Relaxed structures from a DFT study of one Bi atom on free-standing monolayer 1H-WSe2 with O in place of one Se of the upper face

They can include metastable forms and reference structures, such as a clean host or a free molecule. Learned potentials proposed many of the starting structures, and made any amorphous part.

A slab (BiOSe53W27, net moment 1 μB), relaxed in r2SCAN+rVV10:
82
Lattice="14.8463 8.5715 0 -14.8463 8.5715 0 0 0 17" pbc="T T F"
Se 0.061 17.022 5.298
Bi -0.027 0.041 7.739
Se -1.698 2.877 8.282
Se 1.679 2.852 8.296
Se -9.891 5.711 8.349
Se -0.003 5.721 8.336
Se 9.889 5.713 8.342
Se -11.507 8.577 8.282
Se 11.494 8.594 8.277
Se -1.635 14.276 8.303
Se 1.654 14.266 8.294
Se -6.601 5.72 8.37
Se -3.311 5.72 8.358
Se 3.303 5.712 8.356
Se 6.597 5.717 8.367
Se -8.238 8.576 8.362
Se -4.948 8.575 8.377
Se -1.653 8.572 8.365
Se 1.65 8.569 8.365
Se 4.944 8.57 8.377
Se 8.233 8.577 8.361
Se -9.881 11.436 8.354
Se -6.593 11.429 8.367
Se -3.295 11.428 8.357
Se 0 11.417 8.355
Se 3.297 11.423 8.36
Se 6.59 11.428 8.37
Se 9.871 11.442 8.354
W -13.223 9.456 9.892
W 13.211 9.494 9.879
W 0.027 15.315 9.906
W -6.61 3.815 10.034
W -3.306 3.8 10.007
W -0.012 3.776 9.956
W 3.295 3.793 10.006
W 6.604 3.812 10.031
W -11.573 6.689 9.971
W -8.254 6.674 10.028
W -4.949 6.665 10.038
W -1.652 6.657 10.02
W 1.647 6.653 10.019
W 4.944 6.659 10.036
W 8.252 6.673 10.024
W 11.566 6.699 9.963
W -9.909 9.524 10.009
W -6.601 9.53 10.038
W -3.293 9.532 10.035
W 0 9.519 10.029
W 3.291 9.526 10.036
W 6.596 9.526 10.039
W 9.901 9.532 10.009
W -4.938 12.389 10.023
W -1.641 12.399 10.009
W 1.644 12.396 10.01
W 4.937 12.384 10.027
O -0.007 0.01 10.787
Se -1.616 2.776 11.621
Se 1.6 2.762 11.617
Se -11.629 8.583 11.64
Se 11.624 8.585 11.631
Se -1.594 14.376 11.626
Se 1.597 14.36 11.638
Se -4.942 2.854 11.685
Se 4.935 2.851 11.681
Se -9.938 5.738 11.669
Se -6.609 5.72 11.701
Se -3.29 5.692 11.69
Se -0.002 5.659 11.658
Se 3.284 5.685 11.688
Se 6.606 5.717 11.697
Se 9.94 5.742 11.663
Se -8.27 8.578 11.694
Se -4.946 8.576 11.701
Se -1.646 8.561 11.694
Se 1.643 8.556 11.695
Se 4.942 8.569 11.701
Se 8.267 8.576 11.692
Se -6.588 11.441 11.698
Se -0.001 11.447 11.679
Se 3.28 11.447 11.694
Se 6.586 11.436 11.702
Se -3.281 11.455 11.691
